Relaxed structures from a DFT study of an N vacancy near the interface of SiO2 on GaN(1-100)

They can include metastable forms and reference structures, such as a clean host or a free molecule. Learned potentials proposed many of the starting structures, and made any amorphous part.

A periodic cell (Ga160H8N159O140Si70, charge +3), relaxed in HSE06:
537
Lattice="12.7344 10.3688 0 -12.7344 10.3688 0 -0.7418 0.9081 25.2844" pbc="T T T"
N -1.847 4.73 0.4
N -1.85 15.056 0.412
N -11.27 10.056 0.488
Ga -1.849 2.809 0.602
Ga 1.456 2.87 0.642
N 1.405 4.796 0.643
N 4.577 4.858 0.626
Ga -1.795 7.957 0.642
Ga 1.397 8.068 0.594
N 10.816 9.82 0.61
N -1.872 9.907 0.647
N 1.47 10.055 0.596
Ga -1.831 13.084 0.589
N 1.412 15.118 0.648
N 4.574 15.223 0.626
Ga 1.403 18.425 0.566
Ga -0.274 0.505 0.699
N -5.019 4.636 0.69
Ga -4.994 8.038 0.683
Ga 7.736 8.026 0.678
Ga 1.417 13.159 0.677
N -5.025 14.983 0.693
Ga -1.82 18.254 0.652
Ga -8.179 8.072 0.786
Ga 4.554 8.077 0.791
N -8.139 10.034 0.799
N 4.634 10.03 0.812
Ga -8.116 13.278 0.789
Ga 4.597 13.268 0.797
N -5.037 10.003 0.897
N 7.72 10.009 0.879
Ga -4.999 13.072 0.933
Ga 7.726 13.101 0.93
Ga -0.256 15.735 1.397
N -0.202 2.22 1.534
Ga -3.406 5.405 1.529
Ga -0.246 5.454 1.459
Ga -0.206 10.623 1.494
Ga -3.408 15.715 1.535
Ga -6.565 5.447 1.639
Ga 6.174 5.441 1.64
Ga 2.982 5.521 1.581
N -3.39 7.338 1.62
N -0.182 7.393 1.587
Ga -9.773 10.693 1.641
N -0.215 12.584 1.577
Ga 2.975 15.86 1.58
N -3.396 17.671 1.631
N -0.175 17.736 1.562
N -6.579 7.39 1.676
N 6.169 7.388 1.673
N 2.926 7.451 1.67
Ga -3.383 10.585 1.715
Ga 9.356 10.601 1.698
Ga 2.994 10.659 1.68
N -3.331 12.53 1.722
N 9.424 12.539 1.708
N -9.753 12.632 1.663
N 2.995 12.611 1.676
N 2.906 17.815 1.66
Ga -6.592 10.649 1.811
Ga 6.153 10.651 1.814
N -6.623 12.585 1.827
N 6.128 12.589 1.824
N -0.226 4.766 3.334
N -0.226 15.226 3.347
Ga -0.21 2.813 3.388
N -3.379 4.796 3.404
N 2.97 4.836 3.422
Ga -0.199 8.03 3.421
N -0.201 9.994 3.372
Ga -0.219 13.203 3.416
N -3.403 15.14 3.414
N 2.993 15.186 3.422
Ga -0.197 17.841 3.423
Ga -3.379 2.869 3.495
Ga 2.998 2.906 3.473
Ga 9.335 7.947 3.458
Ga -9.78 8.018 3.486
Ga -6.567 8.004 3.514
Ga -3.377 7.988 3.462
Ga 2.941 8.044 3.5
Ga 6.154 8.002 3.514
N -3.376 9.944 3.52
N 9.358 9.926 3.504
N -9.782 9.991 3.461
N 2.968 10.001 3.492
Ga -3.371 13.181 3.517
Ga 2.984 13.22 3.495
N -6.588 15.184 3.485
N 6.164 15.186 3.483
N -6.577 9.955 3.585
N 6.143 9.955 3.585
Ga -6.579 13.236 3.599
Ga 6.153 13.238 3.599
Ga -1.78 5.438 4.339
Ga 1.351 5.45 4.335
N -1.769 2.193 4.406
N 1.369 2.228 4.382
Ga -4.961 5.441 4.391
Ga 4.549 5.462 4.402
N -8.195 7.403 4.415
N -4.967 7.381 4.414
N -1.771 7.379 4.381
N 1.356 7.393 4.406
N 4.542 7.403 4.419
N 7.763 7.376 4.419
Ga -4.954 10.603 4.45
Ga -1.765 10.606 4.381
Ga 1.356 10.635 4.371
N -8.205 12.579 4.447
N -4.966 12.562 4.445
N -1.768 12.575 4.408
N 1.364 12.604 4.376
N 7.792 12.562 4.436
Ga -1.838 15.72 4.38
Ga 1.411 15.73 4.375
Ga -4.981 15.792 4.397
Ga 4.566 15.819 4.402
N -1.795 17.729 4.402
N 1.381 17.744 4.427
Ga -8.131 10.631 4.454
Ga 4.534 10.626 4.456
Ga 7.708 10.61 4.458
N 4.552 12.581 4.452
Ga 10.618 10.733 4.612
Ga -11.03 10.771 4.602
N -4.965 4.793 6.223
N -1.793 4.804 6.19
N 1.363 4.814 6.185
N 4.556 4.804 6.23
Ga -1.777 8.022 6.233
N -11.365 9.967 6.244
N -1.782 9.976 6.216
N 1.372 9.988 6.206
Ga 1.369 13.195 6.235
N -4.975 15.16 6.23
N -1.8 15.153 6.217
N 1.372 15.16 6.21
N 4.566 15.173 6.233
Ga -1.787 2.876 6.275
Ga 1.362 2.888 6.261
Ga -8.181 8.018 6.27
Ga -4.972 8.018 6.26
Ga 1.373 8.032 6.25
Ga 4.547 8.027 6.269
Ga 7.753 8.007 6.267
N -8.195 9.977 6.261
N -4.977 9.969 6.267
N 4.552 9.977 6.265
N 7.766 9.969 6.269
N 10.954 9.953 6.261
Ga -8.178 13.224 6.276
Ga -4.969 13.203 6.276
Ga -1.794 13.188 6.253
Ga 4.559 13.216 6.276
Ga 7.768 13.214 6.274
Ga -1.779 18.353 6.264
Ga 1.377 18.366 6.28
Ga 2.957 5.451 7.145
N -9.787 12.567 7.143
N 2.961 12.569 7.146
N -0.212 2.204 7.155
Ga -6.563 5.432 7.158
Ga -3.379 5.437 7.16
Ga -0.215 5.453 7.157
N -6.583 7.384 7.162
N -3.366 7.383 7.151
N -0.198 7.395 7.198
N 2.954 7.397 7.196
N 6.148 7.383 7.165
Ga -12.938 10.632 7.199
Ga -9.74 10.619 7.232
Ga -6.573 10.613 7.17
Ga -3.37 10.607 7.162
Ga -0.204 10.606 7.164
Ga 2.951 10.613 7.168
Ga 6.142 10.614 7.174
Ga 9.319 10.613 7.23
N -6.578 12.569 7.158
N -3.382 12.565 7.181
N -0.211 12.564 7.157
N 6.172 12.57 7.158
N 9.365 12.563 7.176
Ga -6.573 15.8 7.16
Ga -3.39 15.785 7.174
Ga -0.214 15.786 7.167
Ga 2.968 15.798 7.158
N -3.371 17.744 7.159
N -0.197 17.751 7.205
N 2.959 17.758 7.202
Ga -0.222 2.847 9.006
N -3.377 4.787 8.99
N -0.22 4.797 8.984
N 2.953 4.797 8.964
Ga -6.588 8.015 9.014
Ga -3.36 8.019 8.994
Ga 6.141 8.015 9.016
N -9.775 9.963 9.015
N -6.592 9.966 8.98
N -3.38 9.974 8.985
N -0.203 9.969 8.988
N 2.959 9.973 8.988
N 6.149 9.966 8.983
N 9.353 9.964 9.015
Ga -9.771 13.214 8.987
Ga -6.569 13.21 9
Ga -3.392 13.2 9.031
Ga -0.222 13.201 8.994
Ga 2.965 13.203 8.98
Ga 6.168 13.211 9
Ga 9.344 13.211 9.04
N -6.567 15.162 8.988
N -3.383 15.153 9.002
N -0.219 15.162 8.994
N 2.96 15.164 8.975
N 6.175 15.163 8.987
Ga -3.366 18.373 9.01
N -0.203 20.334 8.996
Ga -0.178 8.023 9.065
Ga 2.956 8.029 9.065
Ga -0.177 18.381 9.082
Ga 2.962 18.383 9.08
N -1.799 2.199 9.941
N 1.371 2.176 9.862
Ga -4.963 5.407 9.943
Ga 4.557 5.441 9.883
Ga 1.371 5.46 9.915
N -4.967 7.359 9.856
N -1.779 7.369 9.948
N 7.762 7.356 9.863
Ga -8.171 10.593 9.933
Ga -4.994 10.623 9.88
Ga -1.787 10.608 9.915
Ga 1.381 10.581 9.943
Ga 4.55 10.593 9.918
Ga 7.727 10.624 9.9
Ga 10.949 10.609 9.936
N 1.373 12.547 9.86
N -8.169 12.552 9.866
N -4.996 12.579 9.948
N -1.8 12.569 9.939
N 4.572 12.554 9.866
Ga -4.971 15.77 9.947
Ga 1.374 15.819 9.921
Ga 4.565 15.805 9.887
Ga -1.804 5.418 9.959
N -8.178 7.388 9.981
N 4.549 7.39 9.977
Ga -11.355 10.581 9.964
N 7.744 12.579 9.95
Ga -1.805 15.776 9.965
N -1.78 17.734 9.955
N 1.401 7.401 10.075
N 1.402 17.767 10.081
Ga -4.959 8.032 11.65
Ga 1.378 13.235 11.646
Ga 1.377 2.869 11.652
N 1.361 4.829 11.713
N 4.56 4.798 11.676
Ga 7.771 8.028 11.657
N 10.95 9.948 11.734
N -8.2 9.953 11.737
N -5.012 9.976 11.67
N -1.785 9.951 11.722
N 4.534 9.954 11.728
N 7.721 9.974 11.683
Ga -8.179 13.211 11.676
Ga 4.557 13.209 11.675
N 1.363 15.198 11.721
N 4.565 15.166 11.68
Ga -1.792 2.848 11.793
N -4.945 4.772 11.793
N -1.827 4.794 11.8
Ga -1.773 8.004 11.78
N -11.35 9.926 11.77
N 1.387 9.929 11.758
Ga -5.022 13.198 11.822
Ga -1.792 13.213 11.786
Ga 7.713 13.2 11.826
N -4.951 15.139 11.795
N -1.828 15.161 11.805
Ga -1.775 18.367 11.79
Ga -8.155 8.018 11.86
Ga 4.573 8.02 11.855
Ga 1.414 8.012 12.028
Ga 1.416 18.376 12.041
N -9.784 12.588 12.519
N 2.952 12.591 12.517
N -0.163 2.142 12.617
N -6.48 7.327 12.607
N 6.248 7.327 12.608
N -3.412 7.419 12.644
Ga -3.407 10.578 12.595
Ga 9.325 10.576 12.607
N -3.397 12.511 12.637
N -0.162 12.511 12.609
N 9.339 12.51 12.642
N -3.415 17.784 12.649
Ga 2.984 5.407 12.658
Ga -6.594 10.541 12.677
Ga -0.201 10.543 12.697
Ga 6.131 10.54 12.678
Ga -9.771 10.611 12.732
Ga 2.961 10.612 12.722
N -6.642 12.502 12.722
N 6.094 12.502 12.725
Ga -6.59 15.741 12.658
Ga 6.15 15.741 12.659
Ga 2.987 15.773 12.663
Ga -0.202 20.911 12.711
Ga -3.391 5.442 12.814
Ga -0.212 5.369 12.754
Ga -0.213 15.731 12.759
Ga -3.396 15.802 12.816
N -0.241 7.32 12.906
N -0.241 17.685 12.91
N 3.099 7.362 13.101
N 3.103 17.731 13.105
H -3.368 12.781 13.621
H 9.367 12.783 13.625
O -0.182 4.338 14.246
O 2.883 4.438 14.151
O -6.636 9.524 14.187
O 6.094 9.523 14.189
O -3.578 9.767 14.184
O 9.161 9.762 14.194
H -9.852 10.269 14.21
H 2.889 10.268 14.201
Si 0.038 13.12 14.245
Si -9.839 13.224 14.166
Si 2.893 13.223 14.164
O -6.75 14.767 14.177
O 2.882 14.807 14.156
O 5.988 14.765 14.177
Si 0.041 2.76 14.252
Si -6.358 7.956 14.258
Si 6.37 7.955 14.259
Si -3.516 8.175 14.255
O -0.222 9.606 14.262
Si -6.977 13.199 14.333
Si 5.754 13.198 14.335
O -0.188 14.699 14.25
Si -3.52 18.538 14.26
O -0.23 19.972 14.273
Si -0.583 8.073 14.518
Si -0.587 18.436 14.522
O -3.276 5.039 14.585
O -3.291 15.389 14.583
O 1.51 2.292 14.78
O -8.461 12.711 14.814
O 1.507 12.656 14.774
O 4.27 12.71 14.812
O -7.521 7.063 14.934
O 5.207 7.062 14.935
Si 3.633 7.472 14.891
O -4.902 7.59 14.885
O 7.827 7.588 14.886
O -2.128 7.751 14.931
Si 3.64 17.843 14.896
O -2.131 18.109 14.934
O -1.084 12.282 15.043
O -1.08 1.933 15.061
O -6.064 12.517 15.437
O 6.656 12.514 15.448
O -9.03 8.91 15.682
O 3.692 8.906 15.678
O 2.848 6.439 15.843
O 0.159 7.382 15.762
O 2.854 16.814 15.85
O 0.161 17.745 15.761
Si -3.391 4.72 16.156
Si -3.387 15.067 16.155
O -4.846 14.502 16.521
O 7.884 14.511 16.492
Si -1.373 2.316 16.601
O -2.368 3.551 16.592
Si -1.376 12.653 16.585
O -2.371 13.888 16.576
Si -5.472 13.067 16.832
Si 7.264 13.08 16.828
O 8.248 11.863 17.144
O -3.148 5.882 17.249
O -4.501 11.842 17.154
O -3.108 16.233 17.233
O 0.019 2.758 17.275
Si -8.832 9.165 17.288
Si 3.889 9.158 17.285
O 0.019 13.092 17.253
Si 0.091 7.578 17.383
O -1.964 11.391 17.392
O 10.779 11.422 17.414
Si 0.098 17.954 17.38
Si 2.781 6.41 17.475
Si 2.786 16.786 17.482
O 0.385 9.154 17.592
O -9.936 10.296 17.64
O 2.78 10.283 17.638
O 0.404 19.529 17.575
O 1.242 6.582 17.933
O 1.246 16.957 17.937
O -9.109 7.714 17.967
O 3.625 7.704 17.961
O -7.447 9.629 18.01
O 5.273 9.631 18.003
O -6.45 13.318 18.074
O 6.313 13.34 18.089
O 3.411 5.092 18.159
O -1.256 7.265 18.193
Si -3.372 11.437 18.188
Si 9.362 11.455 18.191
O 3.423 15.474 18.168
O -1.255 17.662 18.189
Si -11.294 9.997 18.468
Si 1.43 9.988 18.478
Si -2.625 6.533 18.623
Si -2.618 16.908 18.606
Si 0.427 2.516 18.815
O -3.687 10.012 18.797
O 9.04 10.028 18.792
Si 0.43 12.878 18.797
O -11.927 11.343 19.045
O 1.635 3.472 19.148
O 0.81 11.341 19.053
O 1.641 13.84 19.103
O -3.808 17.877 19.103
O -3.788 7.506 19.167
Si 3.099 4.028 19.346
O -3.312 12.589 19.324
O 9.41 12.6 19.338
Si 3.101 14.39 19.335
O -8.593 13.179 19.391
O 4.148 13.175 19.37
Si -7.01 12.929 19.524
Si 5.729 12.931 19.524
Si -7.098 9.85 19.604
Si 5.624 9.854 19.594
O 1.835 9.023 19.684
O 1.836 19.402 19.679
O -0.786 2.927 19.782
Si -4.172 8.906 19.844
Si 8.545 8.894 19.804
O 6.038 11.391 19.844
O -0.782 13.31 19.753
O -2.315 5.577 19.925
O -6.706 11.392 19.859
O -2.31 15.981 19.924
O 6.939 8.989 20.031
O -5.784 8.994 20.05
Si -2.145 2.391 20.431
Si -2.131 12.76 20.416
O -8.409 9.541 20.529
O 4.318 9.563 20.528
O -6.363 13.799 20.74
O 3.138 4.682 20.815
Si -9.81 8.767 20.814
Si 2.918 8.788 20.832
O 6.36 13.788 20.759
O 3.135 15.024 20.815
O 3.3 7.243 20.919
O 3.285 17.586 20.888
O -1.825 11.289 20.973
O 10.875 11.283 20.991
O -4.581 5.317 21.168
O 5.483 5.847 21.222
O -3.307 9.111 21.218
O 9.426 9.069 21.179
O -4.573 15.7 21.162
O 5.471 16.207 21.228
Si -2.983 5.068 21.311
Si -2.974 15.442 21.302
O -2.653 3.487 21.506
Si 3.884 5.9 21.516
O -2.646 13.866 21.47
Si -6.052 15.167 21.528
Si 6.672 15.162 21.537
Si 3.869 16.252 21.511
O -0.662 19.343 21.732
Si -2.02 20.242 21.741
O -0.671 8.987 21.782
Si -2.013 9.915 21.788
O -10.656 9.129 22.141
O 2.072 9.164 22.151
O -2.403 5.755 22.706
O -2.392 16.12 22.7
Si 0.591 19.651 22.74
Si 0.591 9.293 22.783
O -12.397 10.887 23.044
O 3.504 5.804 23.105
O 0.322 10.877 23.119
O 3.482 16.176 23.099
O -6.047 15.067 23.161
O 6.682 15.071 23.171
O 10.528 10.325 23.293
O -2.195 10.417 23.314
O 8.209 11.104 23.747
O -10.047 11.297 23.747
O -4.505 11.053 23.831
O 2.639 11.301 23.84
O -4.471 6.638 23.945
O -7.285 11.087 23.886
O 5.447 11.12 23.881
O -4.461 16.986 23.962
Si -2.867 6.493 24.073
O -7.113 6.853 24.144
Si -11.566 11.677 24.139
Si -2.86 16.813 24.083
O 0.524 18.826 24.127
Si -5.844 5.886 24.236
O 5.642 6.853 24.154
O 0.558 8.437 24.155
Si 9.731 11.308 24.23
Si 1.1 11.674 24.248
Si -5.838 16.234 24.24
Si -2.97 11.408 24.276
O 0.766 2.844 24.351
Si 4.048 6.644 24.354
O -2.285 7.932 24.373
H 7.104 8.766 24.448
O -2.625 12.97 24.362
O 0.788 13.234 24.359
Si 4.031 17.005 24.352
O -2.264 18.252 24.39
O -2.325 2.415 24.502
O -9.286 8.105 24.526
O 3.478 8.116 24.521
H -5.694 8.751 24.455
Si -5.853 11.554 24.536
Si 6.874 11.58 24.524
Si -8.675 11.697 24.472
Si 4.04 11.701 24.49
O -8.663 13.286 24.539
O 4.123 13.29 24.548
O -5.777 13.125 24.655
O 7.069 13.142 24.657
H 0.691 6.068 24.971
H 0.712 16.347 24.962
